Relaxed surfaces of Al9O (P3m1)

Miller indices refer to the conventional cell with roughly a = 2.8 Å, c = 21.1 Å. A slab's termination, or an adsorbate's site, needn't be the most stable one. Unless it was free, the lattice is the bulk crystal's, which may come from another functional.

A (0001) slab (9 Al and 1 O atoms), relaxed in r2SCAN+rVV10 with the first 5 atoms held:
10
Lattice="2.8324 0 0 -1.4162 2.453 0 0 0 33.2326" pbc="T T F"
Al 0 0 11.605
Al 0 1.635 13.903
Al 1.416 0.818 16.197
Al 0 0 18.496
Al 0 1.635 20.805
Al 0 1.635 6.981
Al 1.416 0.818 9.312
Al 1.416 0.818 23.078
Al 0 0 25.456
O 0 1.635 26.169

A (01-13) slab (45 Al and 5 O atoms), relaxed in r2SCAN+rVV10 with the first 10 atoms held:
50
Lattice="2.8324 0 0 -1.4162 22.5665 0 0 0 23.8544" pbc="T T F"
Al 1.416 4.554 11.598
Al 0 7.049 11.602
Al 1.416 9.478 11.629
Al 0 11.917 11.653
Al 1.416 14.353 11.677
Al 0 16.793 11.701
Al 1.416 19.242 11.721
Al 0 21.671 11.748
Al 0 1.478 11.794
O 1.416 2.644 12.257
Al 1.416 3.01 7.033
Al 0 5.465 6.972
Al 1.416 7.897 6.961
Al 0 10.316 7.002
Al 1.416 12.754 7.034
Al 0 15.19 7.045
Al 0 20.029 7.002
Al 1.416 17.628 7.077
Al 1.416 22.355 7.089
O 1.416 1.035 7.518
Al 0 3.738 9.302
Al 1.416 6.251 9.297
Al 0 8.693 9.315
Al 1.416 0.662 9.405
Al 1.416 11.106 9.353
Al 0 13.54 9.37
Al 1.416 15.988 9.4
Al 0 18.429 9.405
Al 1.416 20.847 9.383
O 0 1.81 9.93
Al 0 5.352 13.889
Al 1.416 7.828 13.921
Al 0 10.263 13.954
Al 1.416 12.704 13.962
Al 0 15.152 13.991
Al 1.416 17.629 14.023
Al 1.416 2.289 14.119
Al 0 20.072 14.056
Al 1.416 22.508 14.108
O 0 3.43 14.593
Al 1.416 6.081 16.242
Al 0 8.53 16.28
Al 1.416 11.027 16.299
Al 0 13.484 16.28
Al 1.416 15.94 16.33
Al 0 18.421 16.392
Al 1.416 20.888 16.404
Al 1.416 0.77 16.479
Al 0 3.243 16.511
O 1.416 4.304 16.883

A (01-12) slab (45 Al and 5 O atoms), relaxed in r2SCAN+rVV10 with the first 18 atoms held:
50
Lattice="2.8324 0 0 0 21.8898 0 0 0 25.5935" pbc="T T F"
Al 1.416 7.847 10.616
Al 0 10.27 10.898
Al 1.416 12.689 11.18
Al 0 15.113 11.462
Al 1.416 17.546 11.741
Al 0 19.958 12.025
Al 1.416 0.424 12.323
Al 0 3.504 12.454
Al 1.416 5.985 12.722
O 0 1.535 12.906
Al 0 8.397 13.006
Al 1.416 10.82 13.288
Al 0 13.239 13.571
Al 1.416 15.663 13.852
Al 0 18.096 14.132
Al 1.416 20.508 14.416
Al 0 0.973 14.713
Al 1.416 4.053 14.844
Al 1.416 16.462 6.977
Al 0 18.824 7.185
Al 1.416 21.124 7.487
Al 0 2.448 7.737
Al 1.416 4.895 7.942
O 0 0.416 8.039
Al 0 7.3 8.192
Al 1.416 9.681 8.486
Al 0 12.09 8.765
Al 1.416 14.495 8.986
Al 0 16.966 9.363
Al 1.416 19.387 9.619
Al 0 21.759 9.879
Al 1.416 2.935 10.071
Al 0 5.432 10.34
O 1.416 0.956 10.505
Al 0 6.51 15.101
O 1.416 2.059 15.315
Al 1.416 8.93 15.412
Al 0 11.34 15.677
Al 1.416 13.758 15.931
Al 0 16.219 16.202
Al 1.416 18.71 16.624
Al 0 21.124 16.878
Al 1.416 1.681 17.204
Al 0 4.532 17.236
Al 1.416 6.941 17.529
O 0 2.7 17.688
Al 0 9.391 17.835
Al 1.416 11.841 18.067
Al 0 14.269 18.319
Al 1.416 16.667 18.554

A (01-13) slab (90 Al and 10 O atoms), relaxed in r2SCAN+rVV10 with the first 40 atoms held:
100
Lattice="5.6649 0 0 -1.4162 22.5665 0 0 0 25.5144" pbc="T T F"
Al 1.416 4.554 10.939
Al 4.249 4.554 10.939
Al 0 7.049 10.943
Al 2.832 7.049 10.943
Al 1.416 9.478 10.97
Al 4.249 9.478 10.97
Al 0 11.917 10.994
Al 2.832 11.917 10.994
Al 1.416 14.353 11.019
Al 4.249 14.353 11.019
Al 0 16.793 11.042
Al 2.832 16.793 11.042
Al 0 1.478 11.135
Al 2.832 1.478 11.135
Al 1.416 19.242 11.062
Al 4.249 19.242 11.062
Al 0 21.671 11.089
Al 2.832 21.671 11.089
O 1.416 2.644 11.598
O 4.249 2.644 11.598
Al 0 5.354 13.258
Al 2.832 5.354 13.258
Al 1.416 7.849 13.262
Al 4.249 7.849 13.262
Al 0 10.278 13.289
Al 2.832 10.278 13.289
Al 1.416 12.717 13.313
Al 4.249 12.717 13.313
Al 0 15.153 13.337
Al 2.832 15.153 13.337
Al 1.416 17.593 13.361
Al 4.249 17.593 13.361
Al 0 20.042 13.381
Al 2.832 20.042 13.381
Al 1.416 22.471 13.408
Al 4.249 22.471 13.408
Al 1.416 2.277 13.454
Al 4.249 2.277 13.454
O 0 3.444 13.917
O 2.832 3.444 13.917
O 1.416 2.933 7.648
Al 1.416 1.183 8.302
Al -0.011 3.709 8.534
Al 2.843 3.71 8.534
Al 4.249 6.185 8.598
Al -0.002 8.668 8.612
Al 2.835 8.667 8.614
Al 1.416 6.222 8.656
Al 1.416 11.106 8.662
Al 4.249 11.112 8.666
Al 0.001 13.585 8.67
Al 2.832 13.588 8.673
Al 1.419 16.055 8.683
Al 4.246 16.053 8.686
Al 0 18.487 8.723
Al 2.831 18.519 8.733
Al 1.369 20.938 8.686
Al 4.293 20.938 8.684
Al 4.248 0.628 8.769
O -0.055 1.834 9.32
O 2.887 1.836 9.32
Al 1.413 6.139 15.561
Al 4.253 6.137 15.557
Al -0.003 8.632 15.571
Al 2.836 8.611 15.585
Al 1.414 11.049 15.62
Al 4.251 11.054 15.623
Al 0 13.499 15.648
Al 2.833 13.51 15.649
Al 1.415 15.957 15.671
Al 4.25 15.953 15.671
Al -0.002 18.404 15.699
Al 2.834 18.408 15.696
Al 1.416 20.848 15.701
Al 4.248 20.85 15.699
Al 1.418 0.738 15.757
Al 4.246 0.739 15.755
Al 0.001 3.08 15.775
Al 2.832 3.085 15.787
O 1.417 4.228 16.254
O 4.249 4.229 16.251
Al 0 7.002 17.833
Al 2.832 6.883 17.934
Al 1.428 9.38 17.946
Al 4.235 9.377 17.947
Al -0.002 11.842 17.971
Al 2.834 11.866 17.97
Al 1.416 14.311 17.982
Al 4.25 14.31 17.985
Al -0.001 16.735 18.032
Al 2.831 16.736 18.025
Al 0.005 21.669 18.025
Al 2.827 21.673 18.027
Al 0.001 1.539 18.129
Al 2.831 1.583 18.145
Al 1.417 19.203 18.06
Al 4.246 19.208 18.051
Al 1.342 4.129 18.18
Al 4.322 4.128 18.178
O 2.833 5.112 18.567

A (02-23) slab (81 Al and 9 O atoms), relaxed in r2SCAN+rVV10 with the first 32 atoms held:
90
Lattice="2.8324 0 0 -1.4162 43.2959 0 0 0 24.4568" pbc="T T F"
Al 1.416 41.25 10.245
Al 0 15.004 10.623
Al 1.416 29.652 10.586
Al 1.416 0.289 10.672
Al 0 3.357 10.973
Al 1.416 17.418 11.037
Al 0 32.056 11.001
O 0 1.366 11.316
Al 1.416 5.82 11.378
Al 1.416 34.456 11.417
Al 0 19.811 11.454
Al 0 8.213 11.795
Al 0 36.86 11.832
Al 1.416 22.146 11.881
Al 1.416 10.616 12.21
Al 0 25.214 12.181
Al 1.416 39.275 12.245
O 0 23.223 12.525
Al 0 13.016 12.626
Al 1.416 27.676 12.586
Al 0 41.667 12.662
Al 1.416 15.421 13.041
Al 0 30.069 13.003
Al 0 0.706 13.089
Al 1.416 3.774 13.39
Al 1.416 32.473 13.418
Al 0 17.835 13.454
O 1.416 1.783 13.733
Al 0 6.237 13.795
Al 0 34.872 13.834
Al 1.416 20.228 13.871
Al 1.416 8.63 14.212
Al 1.418 21.296 6.902
Al 0 7.498 6.998
Al 0 36.119 7.088
Al 1.417 9.853 7.39
Al 1.416 38.474 7.441
Al 0.002 24.4 7.456
O 0.002 22.44 7.686
Al 1.417 26.83 7.749
Al 0.001 40.823 7.75
Al 0 12.239 7.775
Al 0 29.242 8.115
Al 1.416 14.628 8.16
Al 1.416 43.071 8.245
Al 1.417 2.945 8.59
Al 0 16.982 8.593
Al 1.416 31.594 8.579
O 1.416 0.929 8.836
Al 0 5.378 8.86
Al 1.417 19.358 8.9
Al 0 33.998 8.922
Al 1.416 7.828 9.417
Al 0.001 21.728 9.424
Al 1.417 36.458 9.472
Al 0 10.216 9.817
Al 1.417 24.788 9.809
Al 0 38.861 9.865
O 1.417 22.78 10.109
Al 1.416 12.631 10.21
Al 0.001 27.266 10.171
Al 1.416 37.27 14.239
Al 0 22.553 14.301
Al 1.416 25.603 14.539
Al -0.001 11.014 14.625
Al 0 39.685 14.631
Al 0 28.071 14.945
Al 1.416 13.412 15.013
O 1.416 23.603 14.952
Al 1.416 42.132 15.096
Al 1.417 30.506 15.531
Al 1.416 1.291 15.637
Al 0 15.893 15.565
Al 0 4.15 15.796
Al 1.417 18.323 15.896
Al 0 32.901 15.86
O 0 2.314 16.116
Al 1.417 6.543 16.242
Al 1.416 35.253 16.285
Al 0 20.699 16.379
Al -0.001 8.963 16.658
Al -0.001 37.619 16.699
Al 1.415 23.111 16.817
Al -0.001 25.946 16.933
Al 1.416 11.352 17.044
Al 1.416 39.986 17.021
O -0.001 24.112 17.343
Al 1.416 28.307 17.344
Al -0.001 13.75 17.405
Al -0.001 42.31 17.505

A (02-23) slab (81 Al and 9 O atoms), relaxed in r2SCAN+rVV10 with the first 38 atoms held:
90
Lattice="2.8324 0 0 -1.4162 43.2959 0 0 0 26.7364" pbc="T T F"
Al 1.416 17.418 11.037
O 0 1.366 11.316
Al 1.416 5.82 11.378
Al 1.416 34.456 11.417
Al 0 19.811 11.454
Al 0 8.213 11.795
Al 0 36.86 11.832
Al 1.416 22.146 11.881
Al 1.416 10.616 12.21
Al 0 25.214 12.181
Al 1.416 39.275 12.245
O 0 23.223 12.525
Al 0 13.016 12.626
Al 1.416 27.676 12.586
Al 0 41.667 12.662
Al 1.416 15.421 13.041
Al 0 30.069 13.003
Al 0 0.706 13.089
Al 1.416 3.774 13.39
Al 1.416 32.473 13.418
Al 0 17.835 13.454
O 1.416 1.783 13.733
Al 0 6.237 13.795
Al 0 34.872 13.834
Al 1.416 20.228 13.871
Al 1.416 8.63 14.212
Al 1.416 37.277 14.249
Al 0 22.563 14.298
Al 0 11.033 14.627
Al 1.416 25.631 14.598
Al 0 39.691 14.662
O 1.416 23.64 14.942
Al 1.416 13.433 15.043
Al 0 28.093 15.003
Al 1.416 42.084 15.08
Al 1.416 30.486 15.42
Al 1.416 1.123 15.507
Al 0 15.838 15.458
Al 0 7.472 7.061
Al 1.416 9.856 7.389
Al 0 12.245 7.787
Al 1.416 26.793 7.889
Al 1.416 14.636 8.19
Al 0 29.214 8.156
Al 0 17.021 8.602
Al 1.416 31.612 8.586
Al 0 5.34 9.001
Al 1.416 19.376 8.959
Al 0 34.025 8.995
Al 1.416 7.825 9.429
Al 0 21.635 9.445
Al 1.416 36.465 9.398
Al 0 10.22 9.814
Al 1.416 24.789 9.802
Al 0 38.842 9.795
O 1.416 22.807 10.035
Al 1.416 12.618 10.223
Al 0 27.295 10.243
Al 1.416 41.219 10.167
Al 0 15.013 10.628
Al 1.416 29.662 10.594
Al 1.416 0.213 10.651
Al 0 3.337 10.995
Al 0 32.044 11.026
Al 0 4.196 15.79
Al 0 32.906 15.833
Al 1.416 18.248 15.876
O 0 2.144 16.161
Al 1.416 6.699 16.272
Al 0 20.631 16.303
Al 1.416 35.287 16.271
Al 0 9.097 16.67
Al 1.416 22.946 16.705
Al 0 37.703 16.711
Al 0 26.046 17.017
Al 1.416 11.473 17.063
Al 1.416 40.128 17.088
O 0 23.951 17.378
Al 1.416 28.508 17.386
Al 0 13.838 17.505
Al 0 42.491 17.548
Al 1.416 16.238 17.911
Al 0 1.589 18.003
Al 1.416 4.416 18.239
Al 0 18.631 18.32
O 1.416 2.551 18.552
Al 1.416 21.001 18.767
Al 0 23.397 19.209
Al 1.416 26.214 19.476
O 1.416 24.348 19.77

A (01-11) slab (45 Al and 5 O atoms), relaxed in r2SCAN+rVV10 with the first 19 atoms held:
50
Lattice="2.8324 0 0 -1.4162 21.4735 0 0 0 25.7922" pbc="T T F"
Al 1.416 12.468 10.736
Al 0 3.198 10.978
O 0 1.191 11.209
Al 0 14.845 11.285
Al 1.416 5.634 11.521
Al 1.416 17.233 11.834
Al 0 7.999 12.072
Al 0 19.598 12.385
Al 1.416 10.375 12.622
Al 0 0.432 12.943
Al 0 12.748 13.173
Al 1.416 3.478 13.415
O 1.416 1.471 13.646
Al 1.416 15.126 13.722
Al 0 5.914 13.958
Al 0 17.513 14.271
Al 1.416 8.28 14.509
Al 1.416 19.878 14.822
Al 0 10.656 15.059
Al 1.416 16.717 6.987
Al 0 7.518 7.253
Al 0 19.039 7.438
Al 1.416 9.825 7.801
Al 1.416 21.278 8.01
Al 0 12.188 8.295
Al 1.416 2.942 8.6
O 1.416 0.924 8.698
Al 1.416 14.531 8.759
Al 0 5.33 8.984
Al 0 16.946 9.414
Al 1.416 7.734 9.676
Al 1.416 19.317 9.934
Al 0 10.083 10.226
Al 1.416 0.171 10.467
Al 1.416 0.702 15.379
Al 1.416 13.015 15.577
Al 0 3.732 15.808
O 0 1.704 16.088
Al 0 15.417 16.113
Al 1.416 6.171 16.342
Al 1.416 17.853 16.815
Al 0 8.557 17.063
Al 0 20.196 17.331
Al 1.416 10.938 17.516
Al 0 1.101 17.923
Al 0 13.291 18.008
Al 1.416 3.917 18.214
O 1.416 2.059 18.511
Al 1.416 15.618 18.491
Al 0 6.266 18.742

A (10-11) slab (45 Al and 5 O atoms), relaxed in r2SCAN+rVV10 with the first 18 atoms held:
50
Lattice="2.8324 0 0 1.4162 21.4735 0 0 0 25.9011" pbc="T T F"
Al 2.832 18.664 10.767
Al 1.416 14.005 11.054
Al 2.832 9.348 11.342
Al 1.416 4.7 11.63
Al 1.416 20.785 11.834
Al 2.832 16.205 12.13
Al 1.416 11.534 12.416
Al 2.832 6.879 12.704
O 1.416 0.163 12.755
Al 1.416 2.17 12.986
Al 1.416 18.384 13.204
Al 2.832 13.725 13.491
Al 1.416 9.068 13.779
Al 2.832 4.419 14.067
Al 2.832 20.504 14.271
Al 1.416 15.925 14.567
Al 2.832 11.254 14.853
Al 1.416 6.598 15.141
Al 1.416 21.353 6.796
Al 2.832 16.757 7.297
Al 1.416 12.072 7.597
Al 2.832 7.413 7.841
O 1.416 0.77 7.886
Al 1.416 2.696 8.2
Al 1.416 18.945 8.215
Al 2.832 14.272 8.583
Al 1.416 9.598 8.827
Al 2.832 4.952 9.101
Al 2.832 21.075 9.342
Al 1.416 16.511 9.731
Al 2.832 11.805 10.017
O 2.832 0.401 10.303
Al 1.416 7.162 10.292
Al 2.832 2.431 10.585
O 1.416 21.326 15.2
Al 2.832 1.86 15.359
Al 2.832 18.136 15.677
Al 1.416 13.467 15.892
Al 2.832 8.775 16.197
Al 1.416 4.139 16.442
Al 1.416 20.341 16.924
Al 2.832 15.667 17.072
Al 1.416 10.99 17.349
O 2.832 21.226 17.623
Al 2.832 6.325 17.67
Al 1.416 1.595 17.752
Al 1.416 17.798 18.084
Al 2.832 13.181 18.299
Al 1.416 8.53 18.638
Al 2.832 3.727 18.827

A (02-21) slab (81 Al and 9 O atoms), relaxed in r2SCAN+rVV10 with the first 33 atoms held:
90
Lattice="2.8324 0 0 -1.4162 42.7363 0 0 0 24.7956" pbc="T T F"
Al 0 7.757 10.489
O 1.416 22.447 10.463
Al 0 33.733 10.633
Al 1.416 16.989 10.777
Al 0 0.152 10.926
Al 0 26.865 11.028
Al 1.416 10.098 11.173
Al 1.416 36.076 11.318
Al 0 19.319 11.462
Al 1.416 3.167 11.572
O 1.416 1.15 11.688
Al 1.416 29.196 11.713
Al 0 12.436 11.858
Al 0 38.428 12.002
Al 1.416 21.591 12.15
Al 0 5.568 12.253
Al 0 31.537 12.398
Al 1.416 14.778 12.542
Al 1.416 40.758 12.687
Al 0 24.605 12.796
Al 1.416 7.898 12.938
O 0 22.588 12.912
Al 1.416 33.874 13.082
Al 0 17.13 13.226
Al 1.416 0.293 13.375
Al 1.416 27.006 13.477
Al 0 10.239 13.622
Al 0 36.216 13.767
Al 1.416 19.46 13.911
Al 0 3.308 14.021
O 0 1.291 14.137
Al 0 29.337 14.162
Al 1.416 12.576 14.307
Al -0.001 12.23 7.052
Al 1.418 21.291 7.101
Al -0.001 38.204 7.172
Al -0.001 5.158 7.469
Al 0 31.292 7.546
Al 1.416 14.565 7.667
Al 1.416 40.496 7.689
Al 0.001 24.294 7.946
Al 1.416 7.555 8.013
O 0.001 22.329 8.023
Al 1.416 33.572 8.187
Al 0 16.865 8.29
Al -0.001 42.688 8.407
Al 0 9.917 8.638
Al 1.417 26.676 8.589
Al 0 35.918 8.814
Al 1.417 19.167 8.892
O -0.002 1.006 9.191
Al -0.001 3 9.158
Al -0.001 29.039 9.194
Al 1.416 12.302 9.463
Al 1.416 38.299 9.587
Al 0 21.456 9.671
Al 1.416 5.431 9.872
Al 1.416 31.399 9.991
Al 0 14.658 10.12
Al -0.001 40.608 10.209
Al 1.417 24.44 10.372
Al 1.416 38.575 14.408
Al 1.416 5.683 14.649
Al 0.001 21.708 14.585
Al 1.416 31.659 14.815
Al -0.001 14.909 14.958
Al 1.417 24.723 15.218
Al 0 40.94 15.175
Al -0.001 8.025 15.349
O 1.418 22.652 15.351
Al 0.002 34.014 15.609
Al 1.416 17.296 15.766
Al 0 0.594 15.984
Al 0.001 27.167 15.986
Al 1.416 10.366 16.179
Al 1.417 36.344 16.237
Al 1.416 3.413 16.435
Al 0 19.599 16.421
O 1.416 1.557 16.565
Al 1.416 29.49 16.623
Al -0.001 12.7 16.767
Al 0 38.664 16.842
Al -0.001 5.723 17.079
Al 1.418 21.91 17.124
Al 0 31.784 17.262
Al 1.416 15.002 17.371
Al 0.002 24.689 17.634
Al 1.417 40.902 17.598
Al 1.416 8.052 17.772
O 0.002 22.806 17.778

A (02-21) slab (81 Al and 9 O atoms), relaxed in r2SCAN+rVV10 with the first 33 atoms held:
90
Lattice="2.8324 0 0 -1.4162 42.7363 0 0 0 24.7912" pbc="T T F"
Al 1.416 38.287 10.484
Al 0 21.45 10.633
Al 1.416 5.427 10.736
Al 1.416 31.396 10.881
Al 0 14.637 11.025
Al 0 40.617 11.169
Al 1.416 24.465 11.279
Al 0 7.757 11.421
O 1.416 22.447 11.395
Al 0 33.733 11.565
Al 1.416 16.989 11.709
Al 0 0.152 11.858
Al 0 26.865 11.96
Al 1.416 10.098 12.105
Al 1.416 36.076 12.25
Al 0 19.319 12.394
Al 1.416 3.167 12.504
O 1.416 1.15 12.62
Al 1.416 29.196 12.645
Al 0 12.436 12.79
Al 0 38.428 12.933
Al 1.416 21.591 13.082
Al 0 5.568 13.185
Al 0 31.537 13.33
Al 1.416 14.778 13.474
Al 1.416 40.758 13.618
Al 0 24.605 13.728
O 0 22.588 13.844
Al 1.416 7.898 13.87
Al 1.416 33.874 14.014
Al 0 17.13 14.158
Al 1.416 0.293 14.307
Al 1.416 27.006 14.409
Al 1.418 42.579 6.788
Al 0 26.471 7.188
Al 1.415 9.901 7.256
Al -0.002 19.002 7.37
Al 1.416 35.848 7.432
O 1.418 0.882 7.719
Al 1.418 2.847 7.679
Al 1.416 28.881 7.724
Al 0 12.192 7.901
Al 0 38.147 8.024
Al 1.415 21.191 8.156
Al 0.001 5.229 8.294
Al 0 31.208 8.402
Al 1.416 14.513 8.542
Al 1.418 40.456 8.587
Al 1.416 7.606 8.892
O -0.001 22.296 8.896
Al -0.001 24.285 8.855
Al 1.416 33.555 9.038
Al 0 16.823 9.176
Al 0.001 42.726 9.356
Al 1.416 26.742 9.58
Al 0 9.97 9.691
Al 0 35.948 9.842
Al 1.416 19.148 9.921
Al 0.001 2.987 10.081
O 0.001 0.958 10.162
Al 0 29.072 10.213
Al 1.416 12.315 10.358
Al 0.001 10.227 14.552
Al 0 36.208 14.67
Al 0 3.312 14.923
Al 1.417 19.514 14.895
O 0 1.247 15.064
Al 0 29.34 15.062
Al 1.417 12.549 15.203
Al 1.416 38.574 15.358
Al 1.416 5.748 15.696
Al 0 21.902 15.702
Al 1.416 31.679 15.89
Al 0.001 14.948 16.016
Al 1.416 24.729 16.132
Al 0 40.925 16.189
Al 0 8.07 16.346
O 1.416 22.877 16.267
Al 0.001 33.993 16.496
Al 1.417 17.292 16.615
Al 0 0.524 16.842
Al 0 27.038 16.826
Al 1.418 10.36 17.02
Al 1.417 36.323 17.109
Al 0.001 19.522 17.342
Al 1.416 3.305 17.356
O 1.416 1.423 17.493
Al 1.417 29.375 17.494
Al 0.001 12.685 17.634
Al 0 38.62 17.787
